Relaxed surfaces of Lu2V2O7 (C2/m)

Miller indices refer to the conventional cell with roughly a = 6.5 Å, b = 9.4 Å, c = 5.1 Å, beta = 99.5°. A slab's termination, or an adsorbate's site, needn't be the most stable one. Unless it was free, the lattice is the bulk crystal's, which may come from another functional.

A (20-1) slab (16 Lu, 56 O and 16 V atoms, net moment 16 μB), relaxed in r2SCAN:
88
Lattice="7.2334 0 0 -2.6027 14.2307 0 0 0 27.0428" pbc="T T F"
O 5.83 1.186 7.502
O 2.029 0.15 8.425
O 6.193 5.062 8.438
O 0.774 7.262 8.431
O 4.827 12.208 8.412
O 1.916 4.428 8.619
O 0.562 11.602 8.576
V 0.514 5.628 8.943
V -0.85 12.751 8.925
V 5.509 1.455 9.037
Lu 2.763 12.05 9.05
Lu 1.864 2.196 9.075
O 4.088 2.577 9.104
Lu 4.137 4.823 9.106
Lu 0.571 9.338 9.081
O 2.71 9.859 9.225
V 4.09 8.625 9.607
O 3.825 6.808 9.736
O -1.436 9.248 9.716
O 2.519 14.12 9.744
O -0.229 2.105 9.75
O 0.414 5.701 10.624
O -0.932 12.824 10.605
O 2.098 2.316 11.186
O 4.039 4.546 11.23
O 0.806 9.423 11.2
O 2.733 11.838 11.159
O 3.843 8.837 11.55
V 2.446 10.093 11.665
O 5.094 1.8 11.817
V 3.683 2.893 11.882
Lu 0.044 2.226 12.04
Lu 3.769 6.591 12.012
Lu -1.2 9.322 12.004
Lu 2.46 13.811 12.036
O 7.222 0.029 12.43
O 5.91 7.114 12.42
V 0.137 5.929 12.468
V -1.182 13.036 12.46
O -0.239 4.187 12.831
O 1.791 6.605 12.819
O -1.545 11.277 12.8
O 0.471 13.729 12.81
O 2.382 10.184 13.466
O 3.412 3.078 13.577
O 0.105 1.984 14.242
O 4.002 6.656 14.224
O -1.201 9.075 14.212
O 2.72 13.763 14.233
V 6.976 0.225 14.583
O -0.116 6.147 14.622
V 5.656 7.332 14.575
O -1.429 13.232 14.613
Lu -0.24 3.94 15.039
Lu 2.024 6.67 15.031
Lu -1.484 11.035 15.002
Lu 0.73 13.681 15.007
V 2.111 10.368 15.161
O 0.699 11.461 15.225
V 3.347 3.168 15.378
O 1.951 4.424 15.493
O 4.988 3.839 15.843
O 1.755 8.715 15.812
O 3.061 1.424 15.884
O 3.695 10.946 15.857
O 6.725 0.437 16.438
O 5.38 7.561 16.419
O -0.004 4.013 17.327
O 1.968 6.453 17.306
O -1.211 11.157 17.292
O 0.672 13.372 17.299
V 1.704 4.636 17.436
O 3.084 3.402 17.818
Lu 1.657 8.438 17.937
O 1.705 10.685 17.939
Lu 3.03 1.211 17.993
Lu 5.222 3.923 17.962
Lu 3.929 11.065 17.967
V 0.284 11.807 18.006
V 6.644 0.51 18.118
V 5.28 7.633 18.1
O 3.877 8.833 18.423
O 5.232 1.659 18.466
O 0.967 1.053 18.631
O 5.02 6 18.612
O -0.399 8.199 18.605
O 3.764 13.111 18.618
O -0.037 12.075 19.541

A (20-1) slab (8 Lu, 28 O and 8 V atoms, net moment 8 μB), relaxed in r2SCAN with the first 19 atoms held:
44
Lattice="7.2334 0 0 1.3013 7.1153 0 0 0 26.2988" pbc="T T F"
O 5.343 2.484 11.315
O 3.404 4.809 11.315
O 6.443 5.372 11.682
V 5.033 4.196 11.772
Lu 5.088 0.469 12.046
Lu 1.377 4.921 12.046
V 1.432 1.194 12.32
O 0.022 0.018 12.41
O 3.061 0.581 12.777
O 1.122 2.906 12.777
O 4.849 4.042 13.521
O 5.335 0.389 14.265
O 1.342 5.178 14.265
O 1.141 0.951 14.633
V 8.266 6.891 14.723
Lu 3.308 0.5 14.997
Lu 1.087 3.164 14.997
V 4.664 3.888 15.27
O 3.254 2.713 15.361
O 6.967 5.809 7.642
O 7.441 2.072 8.417
O 3.377 6.947 8.417
O 3.251 2.71 8.624
V 1.794 1.495 8.856
Lu 5.421 2.256 9.135
Lu 3.194 4.927 9.135
V 6.788 5.659 9.209
O 5.378 4.484 9.378
O 5.168 0.197 9.783
O 1.124 5.048 9.783
O 1.695 1.413 10.559
O 6.284 3.251 15.816
O 4.328 5.596 15.816
O 8.05 6.712 16.516
O 3.339 0.74 17.247
O 1.329 3.151 17.247
V 3.046 2.539 17.362
O 4.42 3.685 17.859
Lu 6.564 3.221 17.953
Lu 4.35 5.878 17.953
V 7.975 6.648 18.215
O 6.551 5.462 18.501
O 6.411 1.18 18.697
O 2.314 6.094 18.697

A (001) slab (12 Lu, 42 O and 12 V atoms, net moment 12 μB), relaxed in r2SCAN:
66
Lattice="6.4875 0 0 0 9.2637 0 0 0 30.4016" pbc="T T F"
O 4.982 0 6.657
V 4.762 0 8.228
V 1.593 4.632 8.287
O 3.079 0 8.762
O 6.341 4.632 8.804
O 1.991 3.043 8.992
O 1.991 6.221 8.992
O 5.252 1.476 9.071
O 5.252 7.787 9.071
Lu 6.469 2.888 10.129
Lu 6.469 6.376 10.129
Lu 3.219 1.741 10.152
Lu 3.219 7.522 10.152
O 1.292 1.531 11.198
O 4.53 3.111 11.165
O 4.53 6.152 11.165
O 1.292 7.732 11.198
O 3.466 0 11.575
O 0.226 4.632 11.585
V 1.235 0 12.161
V 4.491 4.632 12.151
O 6.012 0 12.659
O 2.768 4.632 12.652
V 4.34 0 13.181
V 1.107 4.632 13.181
O 2.049 0 13.812
O 5.288 4.632 13.814
O 4.27 1.51 14.151
O 1.031 3.127 14.154
O 1.031 6.137 14.154
O 4.27 7.753 14.151
Lu 2.309 1.726 15.203
Lu 5.55 2.906 15.199
Lu 5.55 6.358 15.199
Lu 2.309 7.538 15.203
O 0.341 1.505 16.248
O 0.341 7.759 16.248
O 3.589 3.122 16.25
O 3.589 6.142 16.25
O 2.571 0 16.588
O 5.81 4.632 16.59
V 0.264 0 17.221
V 3.519 4.632 17.221
O 5.091 0 17.749
O 1.847 4.632 17.743
V 0.136 4.632 18.24
V 3.368 0 18.25
O 1.146 0 18.816
O 4.393 4.632 18.827
O 3.329 1.52 19.237
O 0.08 3.101 19.203
O 0.08 6.163 19.203
O 3.329 7.743 19.237
Lu 4.64 2.891 20.249
Lu 4.64 6.373 20.249
Lu 1.391 1.744 20.273
Lu 1.391 7.52 20.273
O 2.607 3.155 21.33
O 2.607 6.108 21.33
O 5.869 1.589 21.409
O 5.869 7.675 21.409
O 1.519 0 21.598
O 4.78 4.632 21.639
V 6.266 0 22.114
V 3.097 4.632 22.174
O 2.877 4.632 23.745

A (111) slab (8 Lu, 28 O and 8 V atoms, net moment 8 μB), relaxed in r2SCAN:
44
Lattice="5.6547 0 0 1.3964 7.9068 0 0 0 27.8382" pbc="T T F"
O 3.848 1.306 7.753
O 3.907 4.629 8.158
O 1.559 6.132 8.291
V 6.224 7.703 8.334
Lu 5.177 2.881 8.407
O 0.561 0.957 8.633
O 1.536 3.435 9.056
V 2.523 4.93 9.088
Lu 2.426 1.357 9.464
O 5.022 7.39 9.618
O 4.103 2.671 10.222
O 2.849 5.35 10.802
O 1.994 0.619 11.47
Lu 4.599 6.667 11.556
V 4.487 3.187 11.871
O 5.501 4.641 11.882
O 5.444 1.941 12.475
O 6.465 7.101 12.54
V 0.756 0.417 12.776
Lu 1.768 5.114 12.791
O 3.14 3.358 13.01
O 3.28 6.636 13.348
O 1.301 1.004 14.49
O 1.441 4.282 14.828
Lu 2.813 2.526 15.047
V 3.825 7.223 15.063
O 3.771 0.539 15.299
O 4.792 5.699 15.363
O 4.735 2.999 15.956
V 5.749 4.453 15.967
Lu 5.637 0.973 16.283
O 2.587 7.021 16.368
O 1.732 2.29 17.036
O 6.132 4.969 17.616
O 5.213 0.25 18.22
Lu 2.155 6.283 18.374
V 2.058 2.71 18.75
O 3.045 4.205 18.782
O 4.019 6.683 19.205
Lu 5.059 4.759 19.431
O 3.022 1.508 19.548
V 5.408 7.843 19.504
O 0.674 3.011 19.68
O 6.388 6.334 20.086

A (11-1) slab (12 Lu, 42 O and 12 V atoms, net moment 12 μB), relaxed in r2SCAN:
66
Lattice="5.6547 0 0 0.7143 13.597 0 0 0 27.091" pbc="T T F"
O 1.175 12.113 7.721
Lu 3.375 1.167 8.509
O 2.148 2.887 8.474
O 3.201 8.917 8.594
O 5.664 9.829 8.78
O 5.202 1.924 8.865
V 5.91 11.586 8.916
O 4.459 12.62 8.97
O 1.227 6.083 9.087
V 2.33 4.574 9.238
Lu 1.334 8.173 9.258
V 0.841 2.185 10.031
V 4.115 9.133 10.003
O 2.174 0.904 10.207
O 3.76 4.804 10.377
O 1.205 11.741 10.392
O 5.251 7.805 10.546
O 1.233 3.9 10.741
Lu 5.573 5.713 10.933
Lu 3.176 12.489 10.877
O 2.541 8.508 11.049
O 4.32 10.637 11.004
O 5.532 1.71 11.536
Lu 2.8 4.386 12.346
O 1.609 6.252 12.314
O 4.782 13.096 12.28
Lu 5.941 11.218 12.387
V 1.967 7.97 12.696
V 4.527 1.148 12.787
O 2.207 12.137 12.849
O 3.192 2.32 12.955
O 4.669 5.252 12.99
O 0.729 9.215 13.058
O 1.382 4.071 14.033
O 3.096 8.034 14.101
O 4.573 10.966 14.136
O 5.558 1.15 14.242
V 3.239 12.138 14.304
V 5.799 5.316 14.395
Lu 1.825 2.069 14.704
Lu 4.966 8.901 14.745
O 2.983 0.191 14.811
O 0.502 7.034 14.777
O 2.234 11.577 15.555
O 5.224 4.779 16.042
O 3.445 2.65 16.087
Lu 4.589 0.798 16.214
Lu 2.192 7.574 16.158
O 0.877 9.386 16.35
O 2.514 5.482 16.545
O 0.905 1.546 16.699
O 4.005 8.483 16.714
O 5.591 12.383 16.884
V 3.65 4.154 17.088
V 1.27 11.102 17.06
Lu 0.777 5.114 17.833
V 5.435 8.713 17.853
O 0.884 7.203 18.004
O 3.306 0.666 18.121
V 1.856 1.7 18.175
O 2.563 11.363 18.226
O 2.101 3.458 18.311
O 4.565 4.369 18.497
O 5.618 10.4 18.617
Lu 4.39 12.12 18.582
O 0.935 1.174 19.37
